Relaxed structures from a DFT study of Cr on Ga's site at the threading edge (a-type) dislocation in GaN (P63mc)

They can include metastable forms and reference structures, such as a clean host or a free molecule. Learned potentials proposed many of the starting structures, and made any amorphous part.

The defect in the dipole's cell (CrGa339N340, net moment 3 μB), relaxed in r2SCAN:
680
Lattice="27.1054 0 -0.0001 1.511 27.6512 -0.0001 0 0 10.3674" pbc="T T T"
Ga 26.247 1.752 -0.001
Ga 2.555 1.933 -0.001
Ga 4.121 4.734 0.001
Ga 7.866 4.752 0.001
Ga 19.522 7.013 0
Ga 22.721 7.034 -0.001
Ga 17.974 9.806 0.004
Ga 21.075 9.771 0.004
Ga 24.167 9.849 0.004
Ga 14.91 9.946 0.002
Ga 27.196 10.045 0.002
Ga 11.895 10.133 0.002
Ga 19.52 12.541 0.007
Ga 22.581 12.562 0.006
Ga 16.497 12.694 0.004
Ga 25.589 12.765 0.003
Ga 13.502 12.899 0.002
Ga 1.444 13.059 0
Ga 10.527 13.127 0.001
Ga 4.451 13.268 0
Ga 7.514 13.289 0
Ga 21.04 15.253 0.007
Ga 18.057 15.422 0.006
Ga 24.018 15.466 0.004
Ga 15.082 15.667 0.003
Ga 26.978 15.77 0.002
Ga 12.083 15.866 0.003
Ga 2.893 15.976 0.003
Ga 9.047 16.017 0.003
Ga 5.968 16.058 0.002
Ga 19.657 18.103 0.021
Ga 22.413 18.11 0.001
Ga 16.74 18.419 0.003
Ga 25.321 18.48 0.006
Ga 13.706 18.608 0.003
Ga 1.265 18.685 0.004
Ga 10.626 18.749 0.003
Ga 4.374 18.797 0.003
Ga 7.506 18.817 0.003
Ga 23.186 21.131 0.006
Ga 26.486 21.333 0.001
Ga 2.646 21.488 0
Ga 9.118 21.542 0
Ga 5.888 21.557 0
Ga 17.537 23.895 0.005
Ga 24.538 23.913 0.002
Ga 27.942 24.099 0
Ga 4.193 24.241 -0.001
Ga 7.505 24.283 -0.001
Ga 15.943 26.662 0
Ga 26.137 26.664 0.001
Ga 2.44 26.84 0
Ga 12.555 26.838 -0.001
N 17.977 9.814 1.949
N 21.078 9.776 1.948
N 24.172 9.855 1.947
N 14.906 9.956 1.95
N 11.877 10.148 1.947
N 27.211 10.055 1.945
N 3.035 10.378 1.925
N 8.943 10.421 1.926
N 5.988 10.652 1.902
N 19.526 12.555 1.942
N 22.576 12.574 1.94
N 16.504 12.706 1.945
N 25.581 12.778 1.942
N 13.51 12.918 1.947
N 1.435 13.07 1.939
N 10.533 13.139 1.94
N 4.437 13.296 1.931
N 7.526 13.317 1.931
N 21.042 15.273 1.926
N 18.051 15.426 1.938
N 24.017 15.479 1.936
N 15.086 15.686 1.947
N 26.97 15.787 1.943
N 12.089 15.883 1.945
N 2.884 15.993 1.941
N 9.058 16.034 1.942
N 5.969 16.072 1.941
N 19.61 18.094 1.939
N 22.465 18.138 1.913
N 16.701 18.437 1.941
N 25.352 18.501 1.94
N 13.69 18.623 1.946
N 1.277 18.697 1.944
N 4.378 18.803 1.946
N 7.509 18.823 1.947
N 10.625 18.759 1.947
N 23.366 21.147 1.943
N 18.575 21.22 1.862
N 15.491 21.305 1.945
N 19.522 1.535 1.963
N 16.191 1.592 1.964
N 22.859 1.577 1.964
N 12.816 1.748 1.964
N 26.25 1.724 1.964
N 2.559 1.908 1.967
N 9.421 1.925 1.967
N 5.994 2.086 1.974
N 17.881 4.28 1.96
N 21.166 4.265 1.96
N 24.474 4.335 1.961
N 14.585 4.373 1.961
N 0.731 4.493 1.964
N 11.241 4.537 1.964
N 4.168 4.706 1.972
N 7.817 4.726 1.973
N 19.524 7.008 1.955
N 22.735 7.029 1.955
N 16.322 7.075 1.956
N 25.957 7.143 1.955
N 13.119 7.214 1.957
N 2.093 7.361 1.953
N 9.891 7.415 1.954
N 5.211 7.797 1.952
N 6.78 7.808 1.953
N 26.542 21.335 1.951
N 12.317 21.449 1.951
N 2.663 21.481 1.953
N 9.113 21.537 1.953
N 5.893 21.55 1.954
N 21.033 23.661 1.975
N 17.519 23.902 1.971
N 24.545 23.89 1.967
N 14.14 24.063 1.959
N 27.947 24.076 1.961
N 4.194 24.22 1.96
N 10.809 24.21 1.96
N 7.505 24.267 1.96
N 19.352 26.471 1.968
N 22.717 26.468 1.968
N 15.939 26.643 1.964
N 26.137 26.633 1.965
N 2.44 26.81 1.963
N 12.554 26.815 1.963
N 5.829 26.965 1.966
N 9.179 26.967 1.966
Ga 21.991 19.934 2.494
Ga 17.851 0.68 2.59
Ga 21.194 0.677 2.59
Ga 14.47 0.831 2.592
Ga 24.584 0.821 2.592
Ga 0.887 0.997 2.593
Ga 11.084 1.004 2.593
Ga 4.307 1.169 2.591
Ga 7.68 1.171 2.59
Ga 16.216 3.441 2.591
Ga 19.521 3.383 2.592
Ga 22.832 3.423 2.592
Ga 12.88 3.59 2.592
Ga 26.186 3.563 2.592
Ga 2.483 3.749 2.596
Ga 9.498 3.769 2.596
Ga 5.995 3.965 2.597
Ga 17.908 6.123 2.593
Ga 21.136 6.107 2.593
Ga 14.684 6.218 2.593
Ga 24.376 6.176 2.593
Ga 0.53 6.33 2.591
Ga 11.448 6.379 2.591
Ga 3.819 6.531 2.593
Ga 8.174 6.554 2.594
Ga 19.52 8.847 2.597
Ga 16.4 8.916 2.597
Ga 22.651 8.866 2.597
Ga 25.76 8.979 2.597
Ga 13.323 9.059 2.597
Ga 1.701 9.187 2.598
Ga 10.291 9.248 2.597
Ga 4.611 9.554 2.591
Ga 7.378 9.572 2.59
Ga 17.978 11.645 2.598
Ga 21.059 11.604 2.597
Ga 24.135 11.686 2.597
Ga 14.945 11.8 2.596
Ga 27.152 11.898 2.594
Ga 11.946 12 2.594
Ga 3.007 12.2 2.593
Ga 8.973 12.243 2.593
Ga 5.988 12.409 2.592
Ga 19.514 14.369 2.598
Ga 22.581 14.387 2.596
Ga 16.5 14.538 2.596
Ga 25.579 14.611 2.593
Ga 13.525 14.767 2.593
Ga 1.435 14.902 2.593
Ga 10.53 14.971 2.593
Ga 4.445 15.101 2.595
Ga 7.507 15.122 2.594
Ga 21.048 17.063 2.592
Ga 18.07 17.241 2.593
Ga 24.001 17.301 2.588
Ga 15.135 17.532 2.593
Ga 26.927 17.623 2.594
Ga 12.118 17.721 2.592
Ga 2.855 17.816 2.594
Ga 5.95 17.893 2.593
Ga 9.053 17.858 2.593
Ga 16.973 20.271 2.572
Ga 25.025 20.311 2.583
Ga 13.859 20.455 2.586
Ga 28.199 20.519 2.586
Ga 4.298 20.63 2.589
Ga 10.692 20.59 2.588
Ga 7.501 20.651 2.59
Ga 19.182 22.933 2.58
Ga 22.887 22.929 2.591
Ga 15.772 23.127 2.581
Ga 26.306 23.153 2.587
Ga 2.555 23.31 2.588
Ga 12.436 23.28 2.586
Ga 5.862 23.383 2.589
Ga 9.144 23.372 2.589
Ga 21.034 25.559 2.586
Ga 17.6 25.731 2.59
Ga 24.468 25.726 2.589
Ga 14.207 25.898 2.589
Ga 27.881 25.908 2.59
Ga 4.165 26.06 2.59
Ga 7.505 26.11 2.59
Ga 10.837 26.052 2.589
Cr 19.646 19.891 2.68
N 17.912 6.127 4.547
N 21.129 6.113 4.546
N 14.709 6.217 4.545
N 24.35 6.18 4.545
N 0.449 6.322 4.542
N 11.533 6.365 4.542
N 3.562 6.489 4.522
N 8.437 6.51 4.523
N 19.516 8.841 4.541
N 16.402 8.906 4.541
N 22.645 8.861 4.54
N 13.341 9.043 4.539
N 25.744 8.967 4.537
N 1.663 9.166 4.533
N 10.333 9.224 4.534
N 4.539 9.539 4.503
N 7.454 9.556 4.503
N 17.968 11.629 4.537
N 21.058 11.591 4.536
N 24.144 11.669 4.535
N 14.938 11.783 4.538
N 27.16 11.88 4.534
N 11.943 11.979 4.538
N 3.004 12.193 4.524
N 8.979 12.236 4.525
N 5.989 12.372 4.513
N 19.501 14.344 4.53
N 22.594 14.361 4.527
N 16.494 14.525 4.534
N 25.593 14.594 4.531
N 13.518 14.748 4.538
N 1.444 14.89 4.532
N 10.524 14.96 4.535
N 4.453 15.084 4.529
N 7.5 15.105 4.53
N 21.052 16.998 4.507
N 18.088 17.238 4.524
N 23.999 17.281 4.516
N 15.152 17.518 4.538
N 26.92 17.611 4.536
N 12.122 17.71 4.539
N 2.854 17.807 4.537
N 9.05 17.85 4.538
N 5.948 17.887 4.537
N 21.847 19.854 4.531
N 17.133 20.253 4.539
N 24.933 20.305 4.542
N 13.906 20.452 4.546
N 28.172 20.522 4.545
N 4.29 20.635 4.545
N 10.704 20.591 4.546
N 7.501 20.656 4.545
N 17.847 0.701 4.558
N 21.196 0.701 4.557
N 14.471 0.853 4.556
N 24.584 0.851 4.555
N 0.886 1.027 4.557
N 11.085 1.028 4.557
N 4.312 1.202 4.562
N 7.675 1.203 4.562
N 19.52 3.398 4.553
N 22.83 3.443 4.552
N 16.217 3.456 4.553
N 12.888 3.603 4.553
N 26.178 3.583 4.553
N 2.47 3.764 4.561
N 9.512 3.78 4.561
N 5.995 4.025 4.573
N 20.277 19.826 4.571
N 19.214 22.939 4.561
N 22.856 22.956 4.563
N 15.786 23.131 4.552
N 26.293 23.17 4.555
N 2.551 23.33 4.552
N 12.441 23.294 4.551
N 5.86 23.4 4.551
N 9.145 23.386 4.551
N 21.033 25.583 4.563
N 17.606 25.745 4.558
N 24.465 25.755 4.556
N 14.209 25.92 4.555
N 27.88 25.938 4.555
N 4.168 26.089 4.556
N 7.505 26.132 4.555
N 10.834 26.076 4.556
Ga 4.885 7.715 5.087
Ga 7.111 7.731 5.088
Ga 16.189 1.615 5.182
Ga 19.521 1.556 5.182
Ga 22.86 1.604 5.182
Ga 12.819 1.77 5.183
Ga 26.247 1.752 5.183
Ga 2.555 1.933 5.183
Ga 9.426 1.946 5.183
Ga 5.995 2.119 5.18
Ga 17.881 4.293 5.182
Ga 21.163 4.281 5.182
Ga 14.591 4.386 5.18
Ga 24.467 4.353 5.181
Ga 0.711 4.507 5.178
Ga 11.262 4.546 5.178
Ga 4.121 4.734 5.184
Ga 7.866 4.752 5.185
Ga 19.522 7.013 5.184
Ga 22.721 7.034 5.183
Ga 16.333 7.075 5.183
Ga 25.912 7.144 5.181
Ga 13.166 7.211 5.18
Ga 1.947 7.351 5.18
Ga 10.042 7.402 5.18
Ga 17.974 9.806 5.188
Ga 21.075 9.77 5.188
Ga 24.168 9.847 5.188
Ga 14.91 9.945 5.186
Ga 27.196 10.045 5.186
Ga 11.895 10.133 5.185
Ga 3.013 10.376 5.18
Ga 8.969 10.418 5.18
Ga 5.99 10.576 5.168
Ga 19.52 12.539 5.191
Ga 22.583 12.558 5.191
Ga 16.497 12.692 5.188
Ga 25.59 12.764 5.186
Ga 13.502 12.899 5.186
Ga 1.444 13.059 5.184
Ga 10.527 13.127 5.185
Ga 4.452 13.268 5.183
Ga 7.514 13.289 5.184
Ga 21.044 15.243 5.195
Ga 18.054 15.417 5.192
Ga 24.022 15.462 5.186
Ga 15.082 15.666 5.186
Ga 26.979 15.769 5.185
Ga 12.082 15.866 5.187
Ga 2.894 15.976 5.186
Ga 9.047 16.017 5.187
Ga 5.968 16.058 5.186
Ga 19.659 18.066 5.201
Ga 22.429 18.101 5.186
Ga 16.74 18.415 5.189
Ga 25.327 18.48 5.189
Ga 13.706 18.607 5.187
Ga 1.267 18.686 5.188
Ga 10.626 18.749 5.187
Ga 4.375 18.797 5.186
Ga 7.506 18.817 5.186
Ga 18.853 21.114 5.188
Ga 23.217 21.13 5.179
Ga 15.575 21.291 5.181
Ga 26.494 21.332 5.18
Ga 12.341 21.449 5.182
Ga 2.649 21.488 5.182
Ga 9.117 21.542 5.183
Ga 5.889 21.558 5.183
Ga 21.036 23.703 5.187
Ga 17.529 23.899 5.182
Ga 24.54 23.914 5.187
Ga 14.147 24.078 5.181
Ga 27.943 24.1 5.184
Ga 4.194 24.241 5.183
Ga 10.81 24.227 5.182
Ga 7.505 24.283 5.183
Ga 19.347 26.496 5.182
Ga 22.719 26.498 5.181
Ga 15.942 26.663 5.185
Ga 26.137 26.664 5.184
Ga 2.44 26.84 5.184
Ga 12.555 26.838 5.183
Ga 5.833 26.991 5.182
Ga 9.176 26.99 5.182
N 19.521 1.533 7.147
N 16.192 1.59 7.148
N 22.858 1.576 7.148
N 12.817 1.747 7.148
N 26.25 1.725 7.147
N 17.881 4.279 7.144
N 21.165 4.265 7.143
N 24.474 4.335 7.145
N 14.585 4.372 7.145
N 0.731 4.494 7.147
N 11.241 4.536 7.148
N 19.524 7.008 7.139
N 22.735 7.029 7.139
N 16.322 7.075 7.14
N 25.957 7.143 7.139
N 13.12 7.214 7.141
N 2.094 7.36 7.137
N 9.892 7.414 7.138
N 5.212 7.797 7.136
N 6.78 7.808 7.137
N 17.977 9.815 7.133
N 21.078 9.777 7.132
N 24.172 9.856 7.131
N 14.906 9.956 7.133
N 11.877 10.148 7.131
N 27.212 10.054 7.128
N 3.035 10.377 7.109
N 8.943 10.421 7.109
N 5.988 10.652 7.085
N 19.527 12.557 7.126
N 22.575 12.577 7.124
N 16.504 12.705 7.129
N 25.582 12.775 7.125
N 13.509 12.918 7.13
N 1.436 13.069 7.122
N 10.533 13.139 7.124
N 4.438 13.296 7.115
N 7.527 13.317 7.115
N 21.039 15.287 7.114
N 18.049 15.427 7.125
N 24.023 15.47 7.118
N 15.085 15.686 7.13
N 26.973 15.785 7.126
N 12.089 15.883 7.128
N 2.885 15.993 7.125
N 9.058 16.034 7.126
N 5.969 16.071 7.125
N 19.575 18.098 7.107
N 22.486 18.121 7.098
N 16.698 18.439 7.126
N 25.361 18.5 7.126
N 13.688 18.623 7.129
N 1.283 18.697 7.128
N 4.381 18.803 7.13
N 7.51 18.823 7.131
N 10.624 18.759 7.13
N 18.594 21.153 7.11
N 23.465 21.176 7.111
N 15.495 21.301 7.131
N 26.574 21.341 7.132
N 12.318 21.448 7.135
N 2.674 21.483 7.136
N 9.114 21.538 7.137
N 5.896 21.551 7.137
N 17.516 23.887 7.146
N 14.139 24.062 7.143
N 27.952 24.08 7.144
N 4.196 24.222 7.144
N 10.809 24.21 7.144
N 7.506 24.267 7.144
N 15.941 26.638 7.149
N 26.139 26.636 7.148
N 2.441 26.812 7.147
N 12.555 26.814 7.147
N 5.83 26.966 7.15
N 9.18 26.967 7.15
N 2.559 1.908 7.151
N 9.421 1.925 7.151
N 5.994 2.086 7.157
N 4.168 4.706 7.156
N 7.817 4.726 7.157
N 21.035 23.644 7.16
N 24.555 23.901 7.151
N 19.351 26.464 7.152
N 22.715 26.464 7.152
Ga 19.918 19.925 7.672
Ga 22.145 19.948 7.672
Ga 17.85 0.676 7.774
Ga 21.193 0.675 7.774
Ga 14.472 0.828 7.775
Ga 24.585 0.823 7.776
Ga 0.887 0.999 7.777
Ga 11.085 1.003 7.777
Ga 4.307 1.169 7.774
Ga 7.68 1.171 7.774
Ga 16.216 3.439 7.775
Ga 19.52 3.382 7.775
Ga 22.831 3.423 7.775
Ga 12.88 3.589 7.776
Ga 26.186 3.564 7.776
Ga 2.483 3.749 7.78
Ga 9.498 3.769 7.78
Ga 5.995 3.965 7.781
Ga 17.908 6.123 7.777
Ga 21.135 6.107 7.777
Ga 14.684 6.217 7.776
Ga 24.375 6.176 7.776
Ga 0.53 6.331 7.775
Ga 11.448 6.378 7.775
Ga 3.819 6.531 7.776
Ga 8.174 6.554 7.777
Ga 19.52 8.847 7.78
Ga 16.401 8.916 7.781
Ga 22.651 8.867 7.78
Ga 25.759 8.979 7.781
Ga 13.323 9.058 7.78
Ga 1.701 9.186 7.781
Ga 10.291 9.248 7.781
Ga 4.611 9.554 7.774
Ga 7.378 9.571 7.774
Ga 17.979 11.646 7.782
Ga 21.058 11.605 7.781
Ga 24.134 11.687 7.781
Ga 14.945 11.799 7.78
Ga 27.153 11.896 7.778
Ga 11.946 11.999 7.778
Ga 3.008 12.199 7.777
Ga 8.973 12.243 7.777
Ga 5.988 12.408 7.776
Ga 19.513 14.372 7.782
Ga 22.578 14.393 7.78
Ga 16.499 14.537 7.78
Ga 25.583 14.606 7.777
Ga 13.525 14.767 7.777
Ga 1.437 14.9 7.777
Ga 10.53 14.971 7.777
Ga 4.446 15.1 7.779
Ga 7.507 15.122 7.778
Ga 21.039 17.083 7.772
Ga 18.059 17.244 7.785
Ga 24.014 17.287 7.775
Ga 15.133 17.533 7.776
Ga 26.935 17.621 7.777
Ga 12.117 17.721 7.776
Ga 2.859 17.815 7.778
Ga 5.951 17.892 7.777
Ga 9.053 17.858 7.777
Ga 16.985 20.262 7.77
Ga 25.076 20.315 7.776
Ga 13.862 20.455 7.77
Ga 28.217 20.52 7.772
Ga 4.304 20.63 7.773
Ga 10.693 20.589 7.772
Ga 7.503 20.651 7.774
Ga 19.166 22.919 7.766
Ga 22.904 22.931 7.773
Ga 15.767 23.122 7.767
Ga 26.313 23.156 7.769
Ga 2.559 23.311 7.772
Ga 12.436 23.28 7.77
Ga 5.863 23.384 7.773
Ga 9.145 23.372 7.772
Ga 21.033 25.549 7.769
Ga 17.601 25.72 7.773
Ga 24.471 25.731 7.774
Ga 14.207 25.897 7.773
Ga 27.883 25.911 7.774
Ga 4.166 26.061 7.774
Ga 7.505 26.11 7.773
Ga 10.837 26.052 7.773
N 17.846 0.702 9.741
N 21.197 0.702 9.741
N 14.471 0.852 9.739
N 24.584 0.851 9.739
N 0.886 1.027 9.741
N 11.085 1.028 9.741
N 4.312 1.202 9.745
N 7.675 1.203 9.745
N 19.519 3.399 9.736
N 22.83 3.443 9.736
N 16.217 3.456 9.736
N 12.888 3.603 9.737
N 26.178 3.583 9.737
N 2.47 3.764 9.744
N 9.512 3.779 9.745
N 17.912 6.128 9.73
N 21.129 6.114 9.73
N 14.709 6.217 9.729
N 24.35 6.181 9.729
N 0.449 6.322 9.725
N 11.533 6.365 9.726
N 3.562 6.489 9.706
N 8.437 6.51 9.707
N 19.516 8.842 9.725
N 16.402 8.906 9.724
N 22.645 8.861 9.724
N 13.341 9.043 9.723
N 25.743 8.967 9.721
N 1.663 9.167 9.717
N 10.333 9.224 9.718
N 4.539 9.539 9.686
N 7.454 9.556 9.687
N 17.968 11.63 9.721
N 21.057 11.592 9.72
N 24.142 11.671 9.718
N 14.939 11.783 9.722
N 27.159 11.881 9.719
N 11.943 11.979 9.721
N 3.004 12.194 9.708
N 8.979 12.236 9.709
N 5.989 12.373 9.697
N 19.501 14.345 9.713
N 22.59 14.366 9.71
N 16.496 14.527 9.719
N 25.59 14.596 9.716
N 13.519 14.748 9.722
N 1.443 14.89 9.716
N 10.524 14.96 9.718
N 4.452 15.084 9.713
N 7.5 15.105 9.713
N 21.036 17.01 9.687
N 18.094 17.246 9.715
N 23.989 17.286 9.703
N 15.152 17.518 9.721
N 26.916 17.612 9.72
N 12.123 17.71 9.724
N 2.852 17.808 9.721
N 9.05 17.85 9.722
N 5.947 17.887 9.721
N 20.247 19.85 9.709
N 21.811 19.864 9.719
N 17.14 20.25 9.724
N 24.921 20.307 9.734
N 13.91 20.453 9.73
N 28.168 20.522 9.732
N 4.288 20.635 9.73
N 10.705 20.591 9.73
N 7.501 20.656 9.729
N 19.221 22.952 9.73
N 22.855 22.958 9.745
N 15.79 23.132 9.737
N 26.292 23.17 9.738
N 2.551 23.329 9.736
N 12.442 23.294 9.735
N 5.86 23.4 9.735
N 9.145 23.386 9.734
N 21.034 25.588 9.745
N 17.606 25.741 9.741
N 24.465 25.755 9.742
N 14.209 25.919 9.739
N 27.88 25.938 9.739
N 4.168 26.089 9.74
N 7.505 26.132 9.739
N 10.834 26.076 9.739
N 5.995 4.025 9.757
Ga 4.885 7.715 10.27
Ga 7.111 7.731 10.271
Ga 18.878 21.119 10.347
Ga 16.188 1.615 10.366
Ga 19.521 1.556 10.365
Ga 22.861 1.604 10.366
Ga 12.819 1.769 10.366
Ga 9.426 1.945 10.366
Ga 5.995 2.119 10.364
Ga 17.881 4.294 10.365
Ga 21.163 4.281 10.366
Ga 14.591 4.386 10.364
Ga 24.467 4.353 10.364
Ga 0.711 4.507 10.362
Ga 11.262 4.545 10.361
Ga 16.333 7.076 10.366
Ga 25.912 7.145 10.364
Ga 13.166 7.211 10.363
Ga 1.946 7.352 10.364
Ga 10.042 7.402 10.364
Ga 3.013 10.376 10.364
Ga 8.969 10.418 10.364
Ga 5.99 10.576 10.352
Ga 15.587 21.289 10.359
Ga 12.343 21.448 10.365
Ga 21.033 23.709 10.364
Ga 14.149 24.077 10.365
Ga 10.81 24.226 10.366
Ga 19.346 26.497 10.364
Ga 22.72 26.499 10.365
Ga 5.833 26.991 10.366
Ga 9.176 26.99 10.366
